Relaxed crystal structures

Y2Zn2TaN5 (R-3m), relaxed in r2SCAN:
{"group": "R-3m", "cell": {"a": 3.265, "c": 40.725}, "sites": [["Y", "6c", 0, 0, 0.1309], ["Zn", "6c", 0, 0, 0.4062], ["Ta", "3a", 0, 0, 0], ["N", "3b", 0, 0, 0.5], ["N", "6c", 0, 0, 0.2371], ["N", "6c", 0, 0, 0.3085]]}

Y2Zn2TaN5 (C2/m), relaxed in r2SCAN:
{"group": "C2/m", "cell": {"a": 11.641, "b": 3.331, "c": 8.784, "beta": 129.99}, "sites": [["Ta", "2a", 0, 0, 0], ["N", "2d", 0, 0.5, 0.5], ["N", "4i", 0.3676, 0, 0.9657], ["N", "4i", 0.1273, 0, 0.3081], ["Zn", "4i", 0.4798, 0, 0.2521], ["Y", "4i", 0.8016, 0, 0.371]]}

Y2Zn2TaN5 (Cm), relaxed in r2SCAN:
{"group": "Cm", "cell": {"a": 5.933, "b": 10.216, "c": 26.678, "beta": 94.08}, "sites": [["N", "2a", 0, 0, 0], ["N", "4b", -0.0009, 0.3337, 0.0005], ["Zn", "2a", 0.3475, 0, 0.0342], ["Zn", "4b", 0.3428, 0.3317, 0.0333], ["N", "2a", 0.3515, 0, 0.1102], ["N", "4b", 0.374, 0.3399, 0.1078], ["Ta", "2a", 0.037, 0, 0.1263], ["Zn", "4b", 0.0433, 0.3305, 0.1245], ["N", "2a", 0.0784, 0, 0.2016], ["N", "4b", 0.0682, 0.3407, 0.204], ["Ta", "2a", 0.4141, 0, 0.218], ["Zn", "4b", 0.4017, 0.325, 0.2199], ["N", "2a", 0.4138, 0, 0.2942], ["N", "4b", 0.4333, 0.3407, 0.2988], ["Ta", "2a", 0.096, 0, 0.3137], ["Zn", "4b", 0.1069, 0.327, 0.3134], ["N", "2a", 0.1447, 0, 0.389], ["N", "4b", 0.131, 0.3424, 0.394], ["Ta", "2a", 0.4765, 0, 0.4089], ["Zn", "4b", 0.4712, 0.3301, 0.4083], ["N", "2a", 0.5158, 0, 0.4848], ["N", "4b", 0.4942, 0.3264, 0.4877], ["Zn", "2a", 0.1497, 0, 0.5178], ["Ta", "4b", 0.1767, 0.3311, 0.5087], ["N", "2a", 0.2032, 0, 0.587], ["N", "4b", 0.1966, 0.3343, 0.5769], ["Y", "2a", 0.5398, 0, 0.6277], ["Y", "4b", 0.5501, 0.3366, 0.6275], ["N", "2a", 0.8975, 0, 0.6813], ["N", "4b", 0.8973, 0.333, 0.6814], ["Y", "2a", 0.2481, 0, 0.7354], ["Y", "4b", 0.2479, 0.3333, 0.7345], ["N", "2a", 0.5977, 0, 0.7882], ["N", "4b", 0.5982, 0.3335, 0.7882], ["Y", "2a", 0.9487, 0, 0.8417], ["Y", "4b", 0.9491, 0.3332, 0.8417], ["N", "2a", 0.2988, 0, 0.8951], ["N", "4b", 0.2989, 0.3333, 0.895], ["Y", "2a", 0.6502, 0, 0.9487], ["Y", "4b", 0.6497, 0.3337, 0.9487]]}

Y2Zn2TaN5 (Pm), relaxed in r2SCAN:
{"group": "Pm", "cell": {"a": 5.908, "b": 3.45, "c": 52.081, "beta": 92.1}, "sites": [["N", "1a", 0, 0, 0], ["N", "1b", 0.4992, 0.5, -0.0012], ["Zn", "1a", 0.6627, 0, 0.015], ["Zn", "1b", 0.1785, 0.5, 0.0137], ["N", "1a", 0.6879, 0, 0.0539], ["N", "1b", 0.1716, 0.5, 0.0528], ["Ta", "1a", 0.0133, 0, 0.0608], ["Zn", "1b", 0.5226, 0.5, 0.065], ["N", "1a", 0.0316, 0, 0.0975], ["N", "1b", 0.5293, 0.5, 0.1063], ["Zn", "1a", 0.7031, 0, 0.106], ["Zn", "1b", 0.1878, 0.5, 0.1086], ["N", "1a", 0.7074, 0, 0.1485], ["N", "1b", 0.2142, 0.5, 0.1498], ["Zn", "1a", 0.0439, 0, 0.1542], ["Ta", "1b", 0.5426, 0.5, 0.1476], ["N", "1a", 0.0716, 0, 0.194], ["N", "1b", 0.559, 0.5, 0.1903], ["Zn", "1a", 0.731, 0, 0.2041], ["Ta", "1b", 0.2395, 0.5, 0.1994], ["N", "1a", 0.7598, 0, 0.245], ["N", "1b", 0.2565, 0.5, 0.2364], ["Zn", "1a", 0.1044, 0, 0.2471], ["Zn", "1b", 0.5858, 0.5, 0.2453], ["N", "1a", 0.1036, 0, 0.2886], ["N", "1b", 0.6102, 0.5, 0.2874], ["Ta", "1a", 0.7745, 0, 0.2865], ["Zn", "1b", 0.2766, 0.5, 0.2928], ["N", "1a", 0.7851, 0, 0.3291], ["N", "1b", 0.2757, 0.5, 0.3327], ["Ta", "1a", 0.1111, 0, 0.3381], ["Zn", "1b", 0.6223, 0.5, 0.3429], ["N", "1a", 0.1173, 0, 0.375], ["N", "1b", 0.6201, 0.5, 0.3838], ["Zn", "1a", 0.7956, 0, 0.3843], ["Zn", "1b", 0.2749, 0.5, 0.3858], ["N", "1a", 0.7953, 0, 0.4264], ["N", "1b", 0.3012, 0.5, 0.4271], ["Zn", "1a", 0.1352, 0, 0.4321], ["Ta", "1b", 0.6283, 0.5, 0.425], ["N", "1a", 0.1686, 0, 0.4722], ["N", "1b", 0.6461, 0.5, 0.4678], ["Zn", "1a", 0.8231, 0, 0.4794], ["Ta", "1b", 0.3334, 0.5, 0.4783], ["N", "1a", 0.8408, 0, 0.5185], ["N", "1b", 0.3697, 0.5, 0.5154], ["Zn", "1a", 0.1895, 0, 0.5331], ["Ta", "1b", 0.694, 0.5, 0.5293], ["N", "1a", 0.1937, 0, 0.5688], ["N", "1b", 0.6907, 0.5, 0.5641], ["Y", "1a", 0.8715, 0, 0.5892], ["Y", "1b", 0.3598, 0.5, 0.5887], ["N", "1a", 0.5464, 0, 0.6187], ["N", "1b", 0.0387, 0.5, 0.6176], ["Y", "1a", 0.2178, 0, 0.6438], ["Y", "1b", 0.7156, 0.5, 0.6436], ["N", "1a", 0.8954, 0, 0.6729], ["N", "1b", 0.3921, 0.5, 0.6724], ["Y", "1a", 0.568, 0, 0.6983], ["Y", "1b", 0.0673, 0.5, 0.6983], ["N", "1a", 0.2455, 0, 0.7273], ["N", "1b", 0.7442, 0.5, 0.7271], ["Y", "1a", 0.9188, 0, 0.7529], ["Y", "1b", 0.4185, 0.5, 0.7528], ["N", "1a", 0.5962, 0, 0.7818], ["N", "1b", 0.0957, 0.5, 0.7817], ["Y", "1a", 0.2697, 0, 0.8074], ["Y", "1b", 0.7696, 0.5, 0.8074], ["N", "1a", 0.9472, 0, 0.8364], ["N", "1b", 0.4468, 0.5, 0.8363], ["Y", "1a", 0.6209, 0, 0.862], ["Y", "1b", 0.1207, 0.5, 0.862], ["N", "1a", 0.2983, 0, 0.891], ["N", "1b", 0.7978, 0.5, 0.8909], ["Y", "1a", 0.9717, 0, 0.9166], ["Y", "1b", 0.4722, 0.5, 0.9165], ["N", "1a", 0.6496, 0, 0.9456], ["N", "1b", 0.1483, 0.5, 0.9454], ["Y", "1a", 0.3241, 0, 0.9709], ["Y", "1b", 0.8226, 0.5, 0.9716]]}

Y2Zn2TaN5 (Cm), relaxed in r2SCAN:
{"group": "Cm", "cell": {"a": 11.803, "b": 6.835, "c": 26.728, "beta": 93.99}, "sites": [["N", "2a", 0.0002, 0, 0.0011], ["N", "2a", 0.5, 0, 0], ["N", "4b", 0.2505, 0.2496, -0.0003], ["Zn", "2a", 0.1748, 0, 0.0303], ["Zn", "2a", 0.6739, 0, 0.0305], ["Zn", "4b", 0.4194, 0.2482, 0.0288], ["N", "2a", 0.1789, 0, 0.1066], ["N", "2a", 0.6807, 0, 0.1059], ["N", "4b", 0.4425, 0.2494, 0.1059], ["Ta", "2a", 0.0238, 0, 0.1222], ["Ta", "2a", 0.5263, 0, 0.125], ["Zn", "4b", 0.2702, 0.2534, 0.1257], ["N", "2a", 0.0414, 0, 0.1957], ["N", "2a", 0.5411, 0, 0.1964], ["N", "4b", 0.2867, 0.2399, 0.2022], ["Ta", "2a", 0.2096, 0, 0.2199], ["Zn", "2a", 0.7131, 0, 0.2196], ["Zn", "4b", 0.4554, 0.2466, 0.2201], ["N", "2a", 0.2196, 0, 0.2923], ["N", "2a", 0.7157, 0, 0.3011], ["N", "4b", 0.4752, 0.2423, 0.2966], ["Zn", "2a", 0.0548, 0, 0.3133], ["Ta", "2a", 0.5558, 0, 0.313], ["Zn", "4b", 0.3088, 0.2505, 0.3088], ["N", "2a", 0.0786, 0, 0.3925], ["N", "2a", 0.5725, 0, 0.3884], ["N", "4b", 0.3152, 0.2507, 0.3919], ["Ta", "2a", 0.2386, 0, 0.4088], ["Ta", "2a", 0.7383, 0, 0.4064], ["Zn", "4b", 0.4882, 0.2568, 0.4096], ["N", "2a", 0.2424, 0, 0.4812], ["N", "2a", 0.7377, 0, 0.4786], ["N", "4b", 0.5025, 0.2495, 0.4859], ["Ta", "2a", 0.0834, 0, 0.5066], ["Ta", "2a", 0.5827, 0, 0.507], ["Zn", "4b", 0.3374, 0.2474, 0.5152], ["N", "2a", 0.1006, 0, 0.5746], ["N", "2a", 0.601, 0, 0.5749], ["N", "4b", 0.3514, 0.2503, 0.5848], ["Y", "2a", 0.2768, 0, 0.6239], ["Y", "2a", 0.7768, 0, 0.6239], ["Y", "4b", 0.5215, 0.2501, 0.6246], ["N", "2a", 0.4517, 0, 0.6801], ["N", "2a", 0.9518, 0, 0.6802], ["N", "4b", 0.6985, 0.2501, 0.6822], ["Y", "2a", 0.1251, 0, 0.7312], ["Y", "2a", 0.6251, 0, 0.7312], ["Y", "4b", 0.3742, 0.25, 0.7316], ["N", "2a", 0.3008, 0, 0.7875], ["N", "2a", 0.8008, 0, 0.7875], ["N", "4b", 0.5495, 0.2499, 0.7883], ["Y", "2a", 0.4752, 0, 0.8382], ["Y", "2a", 0.9751, 0, 0.8383], ["Y", "4b", 0.7246, 0.2499, 0.8381], ["N", "2a", 0.1503, 0, 0.8945], ["N", "2a", 0.6505, 0, 0.8947], ["N", "4b", 0.4002, 0.2503, 0.8947], ["Y", "2a", 0.3248, 0, 0.9446], ["Y", "2a", 0.8248, 0, 0.9449], ["Y", "4b", 0.5753, 0.2498, 0.9456]]}

Y2Zn2TaN5 (Cm), relaxed in r2SCAN:
{"group": "Cm", "cell": {"a": 11.84, "b": 6.851, "c": 26.434, "beta": 94.11}, "sites": [["N", "2a", 0, 0, 0], ["N", "2a", 0.5003, 0, 0.0006], ["N", "4b", 0.2512, 0.2499, -0.0003], ["Zn", "2a", 0.1749, 0, 0.0322], ["Zn", "2a", 0.6756, 0, 0.0327], ["Zn", "4b", 0.4203, 0.2501, 0.0311], ["N", "2a", 0.1782, 0, 0.1077], ["N", "2a", 0.6825, 0, 0.1081], ["N", "4b", 0.4438, 0.2522, 0.1081], ["Ta", "2a", 0.026, 0, 0.1273], ["Ta", "2a", 0.5271, 0, 0.1268], ["Zn", "4b", 0.2696, 0.2515, 0.1303], ["N", "2a", 0.0467, 0, 0.2011], ["N", "2a", 0.5423, 0, 0.198], ["N", "4b", 0.2868, 0.2347, 0.2068], ["Ta", "2a", 0.2127, 0, 0.2293], ["Zn", "2a", 0.7136, 0, 0.2254], ["Zn", "4b", 0.4566, 0.241, 0.2247], ["N", "2a", 0.226, 0, 0.3039], ["N", "2a", 0.719, 0, 0.3025], ["N", "4b", 0.4791, 0.2402, 0.3003], ["Zn", "2a", 0.0511, 0, 0.3176], ["Ta", "2a", 0.5612, 0, 0.3209], ["Zn", "4b", 0.3165, 0.2629, 0.3171], ["N", "2a", 0.0775, 0, 0.3962], ["N", "2a", 0.5716, 0, 0.3943], ["N", "4b", 0.3225, 0.2451, 0.3994], ["Ta", "2a", 0.2404, 0, 0.3994], ["Zn", "2a", 0.7427, 0, 0.4036], ["Zn", "4b", 0.4932, 0.2565, 0.409], ["N", "2a", 0.2573, 0, 0.4823], ["N", "2a", 0.7544, 0, 0.4879], ["N", "4b", 0.5023, 0.2413, 0.4896], ["Zn", "2a", 0.0911, 0, 0.5132], ["Ta", "2a", 0.5892, 0, 0.5058], ["Ta", "4b", 0.3405, 0.2476, 0.5035], ["N", "2a", 0.1011, 0, 0.5847], ["N", "2a", 0.6011, 0, 0.5753], ["N", "4b", 0.3472, 0.2465, 0.5731], ["Y", "2a", 0.2709, 0, 0.6227], ["Y", "2a", 0.7742, 0, 0.6236], ["Y", "4b", 0.5244, 0.2535, 0.6218], ["N", "2a", 0.4491, 0, 0.6798], ["N", "2a", 0.9465, 0, 0.6776], ["N", "4b", 0.7004, 0.2458, 0.6778], ["Y", "2a", 0.1241, 0, 0.7309], ["Y", "2a", 0.6237, 0, 0.7304], ["Y", "4b", 0.3745, 0.2493, 0.7306], ["N", "2a", 0.2987, 0, 0.7857], ["N", "2a", 0.7998, 0, 0.7868], ["N", "4b", 0.5502, 0.2516, 0.7857], ["Y", "2a", 0.475, 0, 0.8386], ["Y", "2a", 0.9747, 0, 0.8385], ["Y", "4b", 0.7248, 0.2497, 0.8383], ["N", "2a", 0.1503, 0, 0.8941], ["N", "2a", 0.6498, 0, 0.8937], ["N", "4b", 0.4006, 0.2493, 0.8936], ["Y", "2a", 0.3252, 0, 0.946], ["Y", "2a", 0.8252, 0, 0.9461], ["Y", "4b", 0.5757, 0.25, 0.9468]]}

Y2Zn2TaN5 (C2/m), relaxed in r2SCAN:
{"group": "C2/m", "cell": {"a": 11.345, "b": 3.279, "c": 16.311, "beta": 121.8}, "sites": [["N", "2a", 0, 0, 0], ["N", "2c", 0, 0, 0.5], ["N", "4i", 0.3976, 0, 0.7893], ["N", "4i", 0.7875, 0, 0.6006], ["N", "4i", 0.5504, 0, 0.7036], ["N", "4i", 0.1906, 0, 0.8911], ["Ta", "4i", -0.0411, 0, 0.7277], ["Y", "4i", 0.5962, 0, 0.9475], ["Y", "4i", 0.2226, 0, 0.1665], ["Zn", "4i", 0.4255, 0, 0.4042], ["Zn", "4i", 0.8062, 0, 0.4712]]}

Y2Zn2TaN5 (Cm), relaxed in r2SCAN:
{"group": "Cm", "cell": {"a": 5.813, "b": 10.041, "c": 26.96, "beta": 90.04}, "sites": [["N", "2a", 0, 0, 0], ["N", "4b", 0, 0.3334, 0.0004], ["Zn", "2a", 0.3365, 0, 0.0337], ["Zn", "4b", 0.3323, 0.3317, 0.0338], ["N", "2a", 0.3203, 0, 0.1077], ["N", "4b", 0.3403, 0.3391, 0.1077], ["Ta", "2a", 0.0006, 0, 0.1269], ["Zn", "4b", 0.0024, 0.3327, 0.1255], ["N", "2a", 0.0159, 0, 0.2016], ["N", "4b", 0.002, 0.341, 0.2055], ["Ta", "2a", 0.3439, 0, 0.224], ["Zn", "4b", 0.3364, 0.3303, 0.2204], ["N", "2a", 0.3499, 0, 0.2983], ["N", "4b", 0.3291, 0.3371, 0.2998], ["Ta", "2a", -0.0267, 0, 0.3428], ["Ta", "4b", -0.0346, 0.3155, 0.332], ["N", "2a", 0.68, 0, 0.3763], ["N", "4b", 0.6611, 0.3325, 0.3702], ["Ta", "2a", 0.6665, 0, 0.45], ["Zn", "4b", 0.6675, 0.3322, 0.453], ["N", "2a", 0.9869, 0, 0.4694], ["N", "4b", 0.0058, 0.3396, 0.4697], ["Zn", "2a", 0.0015, 0, 0.5443], ["Zn", "4b", -0.0025, 0.332, 0.5443], ["N", "2a", 0.3315, 0, 0.5774], ["N", "4b", 0.3329, 0.3331, 0.5774], ["Y", "2a", 0.6658, 0, 0.629], ["Y", "4b", 0.6659, 0.3333, 0.6293], ["N", "2a", -0.0008, 0, 0.6824], ["N", "4b", -0.0005, 0.3334, 0.6824], ["Y", "2a", 0.3329, 0, 0.7358], ["Y", "4b", 0.3328, 0.3334, 0.7358], ["N", "2a", 0.6662, 0, 0.7888], ["N", "4b", 0.6662, 0.3333, 0.7888], ["Y", "2a", -0.0003, 0, 0.8423], ["Y", "4b", -0.0003, 0.3333, 0.8423], ["N", "2a", 0.333, 0, 0.8953], ["N", "4b", 0.3331, 0.3333, 0.8953], ["Y", "2a", 0.6671, 0, 0.9489], ["Y", "4b", 0.6663, 0.3335, 0.9489]]}

Y2Zn2TaN5 (Cm), relaxed in r2SCAN:
{"group": "Cm", "cell": {"a": 5.966, "b": 10.298, "c": 26.092, "beta": 94.33}, "sites": [["N", "2a", 0, 0, 0], ["N", "4b", -0.0004, 0.3337, 0.0009], ["Zn", "2a", 0.3496, 0, 0.0368], ["Zn", "4b", 0.3438, 0.3314, 0.036], ["N", "2a", 0.3519, 0, 0.113], ["N", "4b", 0.3775, 0.3406, 0.1112], ["Ta", "2a", 0.0404, 0, 0.131], ["Zn", "4b", 0.0468, 0.33, 0.13], ["N", "2a", 0.0852, 0, 0.2073], ["N", "4b", 0.0715, 0.3409, 0.2097], ["Ta", "2a", 0.4199, 0, 0.2249], ["Zn", "4b", 0.4045, 0.3231, 0.2282], ["N", "2a", 0.4226, 0, 0.3017], ["N", "4b", 0.4386, 0.3401, 0.3075], ["Ta", "2a", 0.1042, 0, 0.3231], ["Zn", "4b", 0.1115, 0.3293, 0.3255], ["N", "2a", 0.1383, 0, 0.3979], ["N", "4b", 0.1388, 0.3337, 0.4104], ["Zn", "2a", 0.4778, 0, 0.4064], ["Zn", "4b", 0.4663, 0.3298, 0.4046], ["N", "2a", 0.4912, 0, 0.4933], ["N", "4b", 0.5023, 0.337, 0.4932], ["Ta", "2a", 0.1702, 0, 0.5074], ["Ta", "4b", 0.1682, 0.3332, 0.5003], ["N", "2a", 0.194, 0, 0.5778], ["N", "4b", 0.1923, 0.3334, 0.5729], ["Y", "2a", 0.545, 0, 0.6215], ["Y", "4b", 0.5391, 0.3314, 0.6214], ["N", "2a", 0.892, 0, 0.676], ["N", "4b", 0.8932, 0.333, 0.676], ["Y", "2a", 0.2441, 0, 0.7308], ["Y", "4b", 0.2442, 0.3333, 0.7311], ["N", "2a", 0.5951, 0, 0.7848], ["N", "4b", 0.5953, 0.3334, 0.7848], ["Y", "2a", 0.947, 0, 0.8401], ["Y", "4b", 0.9469, 0.3334, 0.8402], ["N", "2a", 0.2977, 0, 0.8935], ["N", "4b", 0.2977, 0.3333, 0.8935], ["Y", "2a", 0.6502, 0, 0.9494], ["Y", "4b", 0.6494, 0.3337, 0.9494]]}

Y2Zn2TaN5 (Cmc21), relaxed in r2SCAN:
{"group": "Cmc2_1", "cell": {"a": 3.424, "b": 29.97, "c": 5.506}, "sites": [["N", "4a", 0, 0.0268, -0.0118], ["N", "4a", 0, 0.6365, 0.0031], ["N", "4a", 0, 0.2326, 0.0434], ["N", "4a", 0, 0.845, 0], ["N", "4a", 0, 0.4411, 0.0285], ["Y", "4a", 0, 0.1056, 0.181], ["Y", "4a", 0, 0.71, 0.2791], ["Zn", "4a", 0, 0.8128, 0.311], ["Zn", "4a", 0, 0.3733, 0.1487], ["Ta", "4a", 0, 0.9693, 0.1365]]}

Y2Zn2TaN5 (P1), relaxed in r2SCAN:
{"group": "P1", "cell": {"a": 5.926, "b": 6.848, "c": 26.457, "alpha": 90.07, "beta": 94.5, "gamma": 89.95}, "sites": [["N", "1a", 0, 0, 0], ["N", "1a", 0.0018, 0.4987, 0.0008], ["N", "1a", 0.5017, 0.2509, 0.0001], ["N", "1a", 0.4998, 0.7499, 0.0001], ["Zn", "1a", 0.3427, -0.0027, 0.0322], ["Zn", "1a", 0.3473, 0.5033, 0.0314], ["Zn", "1a", 0.8466, 0.2454, 0.0313], ["Zn", "1a", 0.8427, 0.7538, 0.0328], ["N", "1a", 0.3812, 0.0131, 0.1077], ["N", "1a", 0.3625, 0.4892, 0.1086], ["N", "1a", 0.8571, 0.2579, 0.1083], ["N", "1a", 0.8787, 0.7425, 0.1082], ["Zn", "1a", 0.0533, -0.0115, 0.1307], ["Ta", "1a", 0.0376, 0.5018, 0.1271], ["Ta", "1a", 0.5388, 0.2476, 0.128], ["Zn", "1a", 0.5547, 0.7606, 0.1304], ["N", "1a", 0.0907, -0.0031, 0.2075], ["N", "1a", 0.0586, 0.5014, 0.1983], ["N", "1a", 0.558, 0.2369, 0.2017], ["N", "1a", 0.5559, 0.7648, 0.207], ["Ta", "1a", 0.4088, -0.003, 0.2308], ["Zn", "1a", 0.4019, 0.5118, 0.2252], ["Zn", "1a", 0.9219, 0.2468, 0.225], ["Zn", "1a", 0.9033, 0.7525, 0.2252], ["N", "1a", 0.438, -0.0023, 0.3059], ["N", "1a", 0.414, 0.496, 0.3008], ["N", "1a", 0.9342, 0.2596, 0.3004], ["N", "1a", 0.9375, 0.7353, 0.3015], ["Zn", "1a", 0.0758, -0.0021, 0.3179], ["Ta", "1a", 0.1026, 0.497, 0.3213], ["Zn", "1a", 0.6141, 0.2651, 0.3186], ["Zn", "1a", 0.6145, 0.7294, 0.3182], ["N", "1a", 0.1395, -0.0029, 0.3968], ["N", "1a", 0.1284, 0.4963, 0.3948], ["N", "1a", 0.6293, 0.2424, 0.3991], ["N", "1a", 0.6287, 0.7512, 0.3994], ["Ta", "1a", 0.464, -0.0031, 0.3971], ["Zn", "1a", 0.4701, 0.4969, 0.4058], ["Zn", "1a", 0.9713, 0.2417, 0.4099], ["Zn", "1a", 0.9711, 0.7522, 0.4095], ["N", "1a", 0.5042, -0.0022, 0.4819], ["N", "1a", 0.4903, 0.4975, 0.4888], ["N", "1a", 0.9875, 0.2579, 0.4901], ["N", "1a", 0.9876, 0.7374, 0.49], ["Zn", "1a", 0.1715, -0.0025, 0.5128], ["Ta", "1a", 0.1619, 0.4977, 0.507], ["Ta", "1a", 0.6654, 0.2459, 0.5042], ["Ta", "1a", 0.6653, 0.7494, 0.504], ["N", "1a", 0.1899, -0.002, 0.5843], ["N", "1a", 0.1879, 0.498, 0.5765], ["N", "1a", 0.6814, 0.2464, 0.5738], ["N", "1a", 0.6813, 0.7495, 0.5737], ["Y", "1a", 0.5293, -0.0018, 0.6226], ["Y", "1a", 0.5374, 0.4983, 0.6244], ["Y", "1a", 0.0368, 0.2431, 0.6222], ["Y", "1a", 0.0367, 0.7535, 0.6222], ["N", "1a", 0.8891, -0.0016, 0.6794], ["N", "1a", 0.8826, 0.4984, 0.6786], ["N", "1a", 0.3905, 0.2524, 0.6783], ["N", "1a", 0.3905, 0.7445, 0.6783], ["Y", "1a", 0.2394, -0.0013, 0.7312], ["Y", "1a", 0.2388, 0.4987, 0.7308], ["Y", "1a", 0.7402, 0.2483, 0.7309], ["Y", "1a", 0.7402, 0.7492, 0.7309], ["N", "1a", 0.5915, -0.0011, 0.7863], ["N", "1a", 0.5921, 0.4989, 0.7867], ["N", "1a", 0.0932, 0.2486, 0.7861], ["N", "1a", 0.0932, 0.7493, 0.7861], ["Y", "1a", 0.9441, -0.0007, 0.8388], ["Y", "1a", 0.9439, 0.4991, 0.8387], ["Y", "1a", 0.4445, 0.2496, 0.8387], ["Y", "1a", 0.4442, 0.7488, 0.8387], ["N", "1a", 0.2964, -0.0007, 0.8941], ["N", "1a", 0.2966, 0.4995, 0.8941], ["N", "1a", 0.7972, 0.2494, 0.8939], ["N", "1a", 0.7972, 0.7495, 0.894], ["Y", "1a", 0.6477, -0.0006, 0.9465], ["Y", "1a", 0.6495, 0.4998, 0.9468], ["Y", "1a", 0.1497, 0.2496, 0.9466], ["Y", "1a", 0.1477, 0.7497, 0.9466]]}

Y2Zn2TaN5 (Pm), relaxed in r2SCAN:
{"group": "Pm", "cell": {"a": 5.945, "b": 6.876, "c": 26.298, "beta": 94.46}, "sites": [["N", "1a", 0.015, 0, 0.002], ["N", "1b", -0.0247, 0.5, -0.0033], ["N", "2c", 0.4738, 0.2299, 0.0018], ["Ta", "1a", 0.3315, 0, 0.0353], ["Zn", "1b", 0.2986, 0.5, 0.0376], ["Zn", "2c", 0.8332, 0.2585, 0.0371], ["N", "1a", 0.3537, 0, 0.1065], ["N", "1b", 0.3358, 0.5, 0.1107], ["N", "2c", 0.8567, 0.2593, 0.1106], ["Zn", "1a", 0.0196, 0, 0.1336], ["Ta", "1b", 0.0235, 0.5, 0.1328], ["Zn", "2c", 0.5283, 0.2537, 0.1336], ["N", "1a", 0.0762, 0, 0.2107], ["N", "1b", 0.047, 0.5, 0.2051], ["N", "2c", 0.5438, 0.2351, 0.2109], ["Ta", "1a", 0.3955, 0, 0.2332], ["Zn", "1b", 0.3938, 0.5, 0.2263], ["Zn", "2c", 0.8909, 0.245, 0.2261], ["N", "1a", 0.4272, 0, 0.3112], ["N", "1b", 0.4027, 0.5, 0.3062], ["N", "2c", 0.9246, 0.2613, 0.3049], ["Zn", "1a", 0.059, 0, 0.3181], ["Ta", "1b", 0.0885, 0.5, 0.3233], ["Zn", "2c", 0.6016, 0.269, 0.3168], ["N", "1a", 0.1278, 0, 0.3993], ["N", "1b", 0.1137, 0.5, 0.3983], ["N", "2c", 0.6139, 0.2439, 0.404], ["Ta", "1a", 0.4481, 0, 0.3932], ["Zn", "1b", 0.4566, 0.5, 0.402], ["Zn", "2c", 0.9546, 0.2425, 0.4077], ["N", "1a", 0.4866, 0, 0.4841], ["N", "1b", 0.4745, 0.5, 0.4889], ["N", "2c", 0.972, 0.2596, 0.4904], ["Zn", "1a", 0.1561, 0, 0.5082], ["Ta", "1b", 0.1443, 0.5, 0.5026], ["Ta", "2c", 0.6472, 0.2478, 0.5], ["N", "1a", 0.1726, 0, 0.5814], ["N", "1b", 0.1732, 0.5, 0.5738], ["N", "2c", 0.6638, 0.2496, 0.5718], ["Y", "1a", 0.5131, 0, 0.6165], ["Y", "1b", 0.5191, 0.5, 0.6174], ["Y", "2c", 0.017, 0.2464, 0.6156], ["N", "1a", 0.8706, 0, 0.6773], ["N", "1b", 0.8668, 0.5, 0.6766], ["N", "2c", 0.3724, 0.2533, 0.6766], ["Y", "1a", 0.2212, 0, 0.7247], ["Y", "1b", 0.2195, 0.5, 0.7249], ["Y", "2c", 0.7208, 0.2495, 0.7252], ["N", "1a", 0.5745, 0, 0.7848], ["N", "1b", 0.5751, 0.5, 0.7853], ["N", "2c", 0.074, 0.2504, 0.785], ["Y", "1a", 0.9264, 0, 0.8331], ["Y", "1b", 0.9222, 0.5, 0.833], ["Y", "2c", 0.4247, 0.2502, 0.8337], ["N", "1a", 0.2804, 0, 0.8919], ["N", "1b", 0.2812, 0.5, 0.8938], ["N", "2c", 0.7762, 0.2507, 0.894], ["Y", "1a", 0.6312, 0, 0.9405], ["Y", "1b", 0.6302, 0.5, 0.945], ["Y", "2c", 0.1248, 0.2551, 0.9412]]}
